Relaxed structures from a DFT study of Al(OMe)3 adsorbed on bare Cu(111)

They can include metastable forms and reference structures, such as a clean host or a free molecule. Learned potentials proposed many of the starting structures, and made any amorphous part.

A slab (AlC3Cu64H9O3), relaxed in r2SCAN+rVV10 with the first 32 atoms held:
80
Lattice="10.07 0 0 -5.035 8.7209 0 0 0 27" pbc="T T F"
Cu 0 1.454 5
Cu 2.518 1.454 5
Cu 5.035 1.454 5
Cu 7.553 1.454 5
Cu -1.259 3.634 5
Cu 1.259 3.634 5
Cu 3.776 3.634 5
Cu 6.294 3.634 5
Cu -2.518 5.814 5
Cu 0 5.814 5
Cu 2.518 5.814 5
Cu 5.035 5.814 5
Cu -3.776 7.994 5
Cu -1.259 7.994 5
Cu 1.259 7.994 5
Cu 3.776 7.994 5
Cu 1.259 0.727 7.056
Cu 3.776 0.727 7.056
Cu 6.294 0.727 7.056
Cu 8.811 0.727 7.056
Cu 0 2.907 7.056
Cu 2.518 2.907 7.056
Cu 5.035 2.907 7.056
Cu 7.553 2.907 7.056
Cu -1.259 5.087 7.056
Cu 1.259 5.087 7.056
Cu 3.776 5.087 7.056
Cu 6.294 5.087 7.056
Cu -2.518 7.267 7.056
Cu 0 7.267 7.056
Cu 2.518 7.267 7.056
Cu 5.035 7.267 7.056
Cu 2.477 0.02 9.091
Cu 5 0.018 9.096
Cu 7.522 0.017 9.084
Cu 10.034 0.024 9.089
Cu 1.224 2.195 9.067
Cu 3.737 2.203 9.099
Cu 6.26 2.202 9.096
Cu 8.779 2.217 9.122
Cu -0.058 4.394 9.141
Cu 2.488 4.383 9.071
Cu 4.998 4.383 9.096
Cu 7.534 4.371 9.13
Cu -1.28 6.553 9.124
Cu 1.217 6.552 9.114
Cu 3.737 6.558 9.095
Cu 6.258 6.56 9.089
Cu -0.021 1.46 11.116
Cu 2.471 1.479 11.133
Cu 4.984 1.482 11.131
Cu 7.494 1.458 11.106
Cu 1.252 3.635 11.057
Cu 3.731 3.657 11.143
Cu 6.224 3.654 11.116
Cu 2.5 5.823 11.127
Cu 4.988 5.841 11.13
Cu -2.59 5.854 11.112
Cu -3.826 8.019 11.128
Cu -1.318 8.049 11.108
Cu 1.227 8.043 11.107
Cu 3.735 8.017 11.117
Cu -0.036 5.88 11.219
Cu -1.326 3.632 11.263
Al 0.444 4.166 13.315
O 0.27 5.928 13.259
O -1.224 3.582 13.357
H 8.813 1.539 13.797
H 3.274 2.883 13.835
H -0.471 7.762 13.834
H 7.261 2.399 13.924
C 8.338 2.482 14.099
H -1.595 6.402 14.066
C -0.545 6.711 14.128
O 1.402 3.459 14.525
C 2.786 3.348 14.708
H 3.258 4.325 14.87
H 8.521 2.637 15.165
H -0.198 6.606 15.159
H 2.988 2.718 15.579

A slab (AlC3Cu64H9O3), relaxed in r2SCAN+rVV10 with the first 32 atoms held:
80
Lattice="10.07 0 0 -5.035 8.7209 0 0 0 27" pbc="T T F"
Cu 0 1.454 5
Cu 2.518 1.454 5
Cu 5.035 1.454 5
Cu 7.553 1.454 5
Cu -1.259 3.634 5
Cu 1.259 3.634 5
Cu 3.776 3.634 5
Cu 6.294 3.634 5
Cu -2.518 5.814 5
Cu 0 5.814 5
Cu 2.518 5.814 5
Cu 5.035 5.814 5
Cu -3.776 7.994 5
Cu -1.259 7.994 5
Cu 1.259 7.994 5
Cu 3.776 7.994 5
Cu 1.259 0.727 7.056
Cu 3.776 0.727 7.056
Cu 6.294 0.727 7.056
Cu 8.811 0.727 7.056
Cu 0 2.907 7.056
Cu 2.518 2.907 7.056
Cu 5.035 2.907 7.056
Cu 7.553 2.907 7.056
Cu -1.259 5.087 7.056
Cu 1.259 5.087 7.056
Cu 3.776 5.087 7.056
Cu 6.294 5.087 7.056
Cu -2.518 7.267 7.056
Cu 0 7.267 7.056
Cu 2.518 7.267 7.056
Cu 5.035 7.267 7.056
Cu 2.478 0.022 9.09
Cu 5.001 0.019 9.091
Cu 7.517 0.019 9.091
Cu 10.034 0.022 9.089
Cu 1.221 2.19 9.07
Cu 3.735 2.199 9.092
Cu 6.258 2.199 9.097
Cu 8.78 2.201 9.097
Cu -0.043 4.4 9.101
Cu 2.487 4.399 9.096
Cu 4.997 4.38 9.094
Cu 7.521 4.38 9.102
Cu -1.28 6.556 9.116
Cu 3.722 6.555 9.12
Cu 6.258 6.565 9.081
Cu 1.223 6.544 9.159
Cu -0.043 1.477 11.138
Cu 2.466 1.481 11.136
Cu 4.987 1.486 11.132
Cu 7.508 1.484 11.135
Cu -1.306 3.637 11.128
Cu 1.217 3.626 11.053
Cu 3.736 3.638 11.113
Cu 6.249 3.655 11.125
Cu -2.592 5.842 11.108
Cu 5.016 5.842 11.103
Cu -3.825 8.027 11.121
Cu -1.316 8.05 11.103
Cu 3.74 8.044 11.11
Cu 1.214 8.057 11.11
Cu -0.089 5.85 11.226
Cu 2.512 5.843 11.251
Al 1.168 4.597 13.313
O -0.266 5.629 13.28
O 2.5 5.77 13.34
H 1.596 1.515 13.748
H 4.284 4.759 13.749
H -1.419 7.253 13.807
H 4.325 6.526 13.92
C 3.708 5.636 14.076
C -0.512 6.738 14.141
H 0.323 7.447 14.119
O 1.224 3.409 14.52
C 1.768 2.128 14.65
H 2.851 2.163 14.824
H 3.486 5.531 15.141
H -0.661 6.385 15.165
H 1.299 1.615 15.496

A slab (AlC3Cu64H9O3), relaxed in r2SCAN+rVV10 with the first 32 atoms held:
80
Lattice="10.07 0 0 -5.035 8.7209 0 0 0 27" pbc="T T F"
Cu 0 1.454 5
Cu 2.518 1.454 5
Cu 5.035 1.454 5
Cu 7.553 1.454 5
Cu -1.259 3.634 5
Cu 1.259 3.634 5
Cu 3.776 3.634 5
Cu 6.294 3.634 5
Cu -2.518 5.814 5
Cu 0 5.814 5
Cu 2.518 5.814 5
Cu 5.035 5.814 5
Cu -3.776 7.994 5
Cu -1.259 7.994 5
Cu 1.259 7.994 5
Cu 3.776 7.994 5
Cu 1.259 0.727 7.056
Cu 3.776 0.727 7.056
Cu 6.294 0.727 7.056
Cu 8.811 0.727 7.056
Cu 0 2.907 7.056
Cu 2.518 2.907 7.056
Cu 5.035 2.907 7.056
Cu 7.553 2.907 7.056
Cu -1.259 5.087 7.056
Cu 1.259 5.087 7.056
Cu 3.776 5.087 7.056
Cu 6.294 5.087 7.056
Cu -2.518 7.267 7.056
Cu 0 7.267 7.056
Cu 2.518 7.267 7.056
Cu 5.035 7.267 7.056
Cu 2.496 0.012 9.124
Cu 4.977 0.033 9.14
Cu 7.522 0.023 9.068
Cu 10.032 0.025 9.09
Cu 1.224 2.201 9.089
Cu 3.758 2.191 9.131
Cu 6.246 2.19 9.123
Cu 8.773 2.199 9.089
Cu -0.035 4.385 9.095
Cu 2.48 4.38 9.096
Cu 4.998 4.379 9.096
Cu 7.522 4.378 9.084
Cu -1.29 6.571 9.114
Cu 1.224 6.554 9.07
Cu 3.736 6.563 9.099
Cu 6.26 6.561 9.096
Cu -0.047 1.484 11.128
Cu 2.446 1.496 11.112
Cu 7.536 1.468 11.116
Cu -1.299 3.658 11.117
Cu 1.212 3.661 11.13
Cu 3.723 3.683 11.117
Cu 6.26 3.681 11.107
Cu -2.576 5.817 11.107
Cu -0.017 5.825 11.126
Cu 2.475 5.841 11.143
Cu 4.984 5.844 11.133
Cu -3.855 8.018 11.107
Cu 1.253 7.997 11.057
Cu 3.73 8.021 11.133
Cu -1.336 7.992 11.218
Cu 5.003 1.512 11.264
O -1.234 7.705 13.261
Al 0.383 8.426 13.315
O 5.098 1.442 13.359
H 6.869 2.461 13.799
H -3.205 7.478 13.819
H 5.367 3.406 13.91
H 2.927 6.622 13.851
H 2.493 0.388 14.08
C 5.813 2.425 14.097
C -2.316 8.038 14.127
O 1.472 7.941 14.524
C 2.254 6.794 14.707
H 1.64 5.893 14.831
H 5.76 2.199 15.164
H -2.064 7.766 15.156
H 2.874 6.915 15.6

A slab (AlC3Cu64H9O3), relaxed in r2SCAN+rVV10 with the first 32 atoms held:
80
Lattice="10.07 0 0 -5.035 8.7209 0 0 0 27" pbc="T T F"
Cu 0 1.454 5
Cu 2.518 1.454 5
Cu 5.035 1.454 5
Cu 7.553 1.454 5
Cu -1.259 3.634 5
Cu 1.259 3.634 5
Cu 3.776 3.634 5
Cu 6.294 3.634 5
Cu -2.518 5.814 5
Cu 0 5.814 5
Cu 2.518 5.814 5
Cu 5.035 5.814 5
Cu -3.776 7.994 5
Cu -1.259 7.994 5
Cu 1.259 7.994 5
Cu 3.776 7.994 5
Cu 1.259 0.727 7.056
Cu 3.776 0.727 7.056
Cu 6.294 0.727 7.056
Cu 8.811 0.727 7.056
Cu 0 2.907 7.056
Cu 2.518 2.907 7.056
Cu 5.035 2.907 7.056
Cu 7.553 2.907 7.056
Cu -1.259 5.087 7.056
Cu 1.259 5.087 7.056
Cu 3.776 5.087 7.056
Cu 6.294 5.087 7.056
Cu -2.518 7.267 7.056
Cu 0 7.267 7.056
Cu 2.518 7.267 7.056
Cu 5.035 7.267 7.056
Cu 2.485 0.016 9.094
Cu 4.997 0.017 9.094
Cu 7.516 0.022 9.089
Cu 10.032 0.022 9.09
Cu 1.219 2.196 9.09
Cu 3.741 2.196 9.096
Cu 6.262 2.198 9.094
Cu 8.773 2.192 9.076
Cu -0.03 4.396 9.098
Cu 2.48 4.379 9.093
Cu 5.002 4.379 9.095
Cu 7.511 4.401 9.101
Cu 1.205 6.555 9.117
Cu 3.74 6.567 9.076
Cu 6.274 6.555 9.116
Cu -1.294 6.542 9.165
Cu -0.051 1.482 11.133
Cu 2.471 1.482 11.132
Cu 4.99 1.481 11.136
Cu 7.507 1.477 11.139
Cu -1.305 3.634 11.066
Cu 1.221 3.632 11.109
Cu 6.243 3.636 11.113
Cu 3.733 3.652 11.121
Cu 2.501 5.843 11.095
Cu 4.958 5.841 11.096
Cu -3.835 8.047 11.106
Cu 1.222 8.042 11.111
Cu 3.728 8.027 11.118
Cu -1.303 8.051 11.12
Cu -2.611 5.848 11.243
Cu 0.003 5.835 11.245
Al -1.333 4.668 13.329
O 0.079 5.725 13.334
O -2.677 5.807 13.326
H 1.736 4.519 13.764
H 5.608 4.812 13.77
H 2.012 6.275 13.777
H 5.568 6.587 13.861
H -0.54 1.613 14.042
H 7.76 1.668 13.993
C 1.294 5.488 14.032
C 6.181 5.703 14.059
C 8.644 2.054 14.521
O -1.381 3.454 14.511
H 1.112 5.505 15.11
H 6.397 5.65 15.129
H 8.604 1.7 15.555

A slab (AlC3Cu64H9O3), relaxed in rev-vdW-DF2 with the first 32 atoms held:
80
Lattice="10.204 0 0 -5.102 8.8369 0 0 0 27.3591" pbc="T T F"
Cu 0 1.473 5.066
Cu 2.551 1.473 5.066
Cu 5.102 1.473 5.066
Cu 7.653 1.473 5.066
Cu -1.276 3.682 5.066
Cu 1.276 3.682 5.066
Cu 3.826 3.682 5.066
Cu 6.378 3.682 5.066
Cu -2.551 5.891 5.066
Cu 0 5.891 5.066
Cu 2.551 5.891 5.066
Cu 5.102 5.891 5.066
Cu -3.826 8.1 5.066
Cu -1.276 8.1 5.066
Cu 1.276 8.1 5.066
Cu 3.826 8.1 5.066
Cu 1.276 0.737 7.15
Cu 3.826 0.737 7.15
Cu 6.378 0.737 7.15
Cu 8.928 0.737 7.15
Cu 0 2.946 7.15
Cu 2.551 2.946 7.15
Cu 5.102 2.946 7.15
Cu 7.653 2.946 7.15
Cu -1.276 5.155 7.15
Cu 1.276 5.155 7.15
Cu 3.826 5.155 7.15
Cu 6.378 5.155 7.15
Cu -2.551 7.364 7.15
Cu 0 7.364 7.15
Cu 2.552 7.364 7.15
Cu 5.102 7.364 7.15
Cu 2.534 0.01 9.243
Cu 7.624 0.021 9.188
Cu 10.168 0.024 9.207
Cu 1.244 2.229 9.207
Cu 3.811 2.219 9.25
Cu 6.331 2.216 9.24
Cu 8.893 2.227 9.207
Cu -0.032 4.441 9.213
Cu 2.515 4.437 9.213
Cu 5.068 4.436 9.212
Cu 7.626 4.434 9.2
Cu 1.243 6.642 9.191
Cu 3.789 6.649 9.216
Cu 6.346 6.646 9.212
Cu -1.304 6.657 9.232
Cu 5.047 0.032 9.263
Cu 6.349 3.727 11.248
Cu -2.606 5.89 11.25
Cu 1.273 8.104 11.213
Cu -0.042 1.5 11.277
Cu 2.484 1.512 11.26
Cu 7.641 1.486 11.261
Cu -1.312 3.703 11.268
Cu 1.234 3.706 11.279
Cu 3.778 3.73 11.263
Cu -0.013 5.897 11.272
Cu 2.513 5.916 11.287
Cu 5.055 5.919 11.28
Cu -3.9 8.121 11.252
Cu 3.786 8.125 11.279
Cu 5.074 1.532 11.412
Cu -1.349 8.096 11.368
O -1.196 7.774 13.439
O 5.169 1.445 13.543
Al 0.41 8.542 13.496
H 6.865 2.598 14.002
H 2.87 6.605 14.044
H -3.154 7.462 14.04
H 5.276 3.401 14.202
C 5.818 2.449 14.323
C -2.269 8.04 14.35
H 2.572 0.276 14.355
O 1.527 8.065 14.7
C 2.25 6.878 14.924
H 1.585 6.023 15.144
H 5.815 2.16 15.385
H -1.979 7.732 15.367
H 2.928 7.022 15.781

A slab (AlC3Cu64H9O3), relaxed in vdW-DF2 with the first 32 atoms held:
80
Lattice="10.6168 0 0 -5.3084 9.1944 0 0 0 28.4661" pbc="T T F"
Cu 0 1.533 5.271
Cu 2.655 1.533 5.271
Cu 5.308 1.533 5.271
Cu 7.963 1.533 5.271
Cu -1.327 3.831 5.271
Cu 1.327 3.831 5.271
Cu 3.981 3.831 5.271
Cu 6.636 3.831 5.271
Cu -2.655 6.13 5.271
Cu 0 6.13 5.271
Cu 2.655 6.13 5.271
Cu 5.308 6.13 5.271
Cu -3.981 8.428 5.271
Cu -1.327 8.428 5.271
Cu 1.327 8.428 5.271
Cu 3.981 8.428 5.271
Cu 1.327 0.766 7.439
Cu 3.981 0.766 7.439
Cu 6.636 0.766 7.439
Cu 9.289 0.766 7.439
Cu 0 3.065 7.439
Cu 2.655 3.065 7.439
Cu 5.308 3.065 7.439
Cu 7.963 3.065 7.439
Cu -1.327 5.363 7.439
Cu 1.327 5.363 7.439
Cu 3.981 5.363 7.439
Cu 6.636 5.363 7.439
Cu -2.655 7.662 7.439
Cu 0 7.662 7.439
Cu 2.655 7.662 7.439
Cu 5.308 7.662 7.439
Cu 2.649 0.003 9.619
Cu 7.933 0.011 9.565
Cu 10.587 0.02 9.573
Cu 1.306 2.312 9.573
Cu 3.979 2.3 9.627
Cu 6.595 2.297 9.611
Cu 9.266 2.312 9.571
Cu -0.022 4.613 9.578
Cu 2.626 4.609 9.579
Cu 5.281 4.61 9.579
Cu 7.948 4.605 9.563
Cu -1.347 6.925 9.607
Cu 1.302 6.913 9.568
Cu 3.951 6.912 9.586
Cu 6.61 6.909 9.578
Cu 5.263 0.025 9.659
Cu 7.983 1.543 11.702
Cu -0.023 1.55 11.74
Cu 2.597 1.567 11.717
Cu -1.347 3.844 11.73
Cu 1.302 3.842 11.743
Cu 3.946 3.873 11.726
Cu 6.623 3.874 11.697
Cu -2.704 6.111 11.698
Cu 0.005 6.109 11.717
Cu 2.632 6.141 11.745
Cu 5.271 6.149 11.742
Cu -4.052 8.438 11.706
Cu 1.333 8.421 11.729
Cu 3.954 8.443 11.74
Cu -1.408 8.408 11.832
Cu 5.303 1.603 11.88
O -1.186 8.114 13.999
O 5.491 1.435 14.138
Al 0.418 8.876 14.105
H 7.253 2.472 14.655
H -3.111 7.686 14.659
H 5.732 3.385 14.804
H 2.777 6.686 14.8
C 6.2 2.408 14.947
H 2.72 0.168 14.959
C -2.269 8.316 14.952
O 1.55 8.314 15.271
H 1.259 6.261 15.623
C 2.06 7.008 15.566
H 6.142 2.126 16.001
H -1.937 8.029 15.953
H 2.575 7.044 16.529

The free adsorbate (AlC3H9O3), relaxed in rev-vdW-DF2:
16
AlC3H9O3
Al 0.005 0.002 0
C 0.783 -1.017 -2.54
O 0.188 -0.063 -1.679
H 0.03 -1.395 -3.25
H 1.591 -0.541 -3.118
H 1.206 -1.874 -1.991
C -1.38 2.479 0.176
O -0.78 1.316 0.716
H -1.306 2.521 -0.923
H -0.89 3.375 0.592
H -2.446 2.51 0.454
C 0.595 -1.463 2.363
O 0.609 -1.247 0.964
H 1.629 -1.551 2.735
H 0.069 -2.405 2.588
H 0.096 -0.647 2.911

The free adsorbate (AlC3H9O3), relaxed in vdW-DF2:
16
AlC3H9O3
Al 0.002 0 -0.002
C 0.791 -1.032 -2.564
O 0.186 -0.06 -1.692
H 0.043 -1.391 -3.275
H 1.603 -0.56 -3.121
H 1.19 -1.886 -2.011
C -1.393 2.505 0.176
O -0.789 1.319 0.724
H -1.303 2.545 -0.913
H -0.908 3.385 0.602
H -2.452 2.526 0.443
C 0.602 -1.473 2.389
O 0.61 -1.261 0.965
H 1.631 -1.544 2.748
H 0.088 -2.411 2.61
H 0.098 -0.661 2.921
